Relaxed crystal structures

ThSnSe (P4/nmm), relaxed in r2SCAN:
{"group": "P4/nmm", "origin": 2, "cell": {"a": 4.201, "c": 9.068}, "sites": [["Th", "2c", 0.25, 0.25, 0.2873], ["Sn", "2a", 0.75, 0.25, 0], ["Se", "2c", 0.25, 0.25, 0.6277]]}

AcSbSe (P4/nmm), relaxed in r2SCAN:
{"group": "P4/nmm", "origin": 2, "cell": {"a": 4.371, "c": 9.647}, "sites": [["Ac", "2c", 0.25, 0.25, 0.2963], ["Sb", "2a", 0.75, 0.25, 0], ["Se", "2c", 0.25, 0.25, 0.6275]]}

LaBiSe (I4/mmm), relaxed in r2SCAN:
{"group": "I4/mmm", "cell": {"a": 4.368, "c": 18.772}, "sites": [["La", "4e", 0, 0, 0.1525], ["Bi", "4c", 0, 0.5, 0], ["Se", "4e", 0, 0, 0.3143]]}

PbLaSe (P4/nmm), relaxed in r2SCAN:
{"group": "P4/nmm", "origin": 2, "cell": {"a": 4.31, "c": 9.623}, "sites": [["La", "2c", 0.25, 0.25, 0.3103], ["Pb", "2a", 0.75, 0.25, 0], ["Se", "2c", 0.25, 0.25, 0.6281]]}

AcBiSe (I4/mmm), relaxed in r2SCAN:
{"group": "I4/mmm", "cell": {"a": 4.457, "c": 19.41}, "sites": [["Ac", "4e", 0, 0, 0.1513], ["Bi", "4c", 0, 0.5, 0], ["Se", "4e", 0, 0, 0.3137]]}

HfSiSe (P4/nmm), relaxed in PBEsol:
{"group": "P4/nmm", "origin": 2, "cell": {"a": 3.571, "c": 8.288}, "sites": [["Hf", "2c", 0.25, 0.25, 0.2546], ["Si", "2a", 0.75, 0.25, 0], ["Se", "2c", 0.25, 0.25, 0.6213]]}
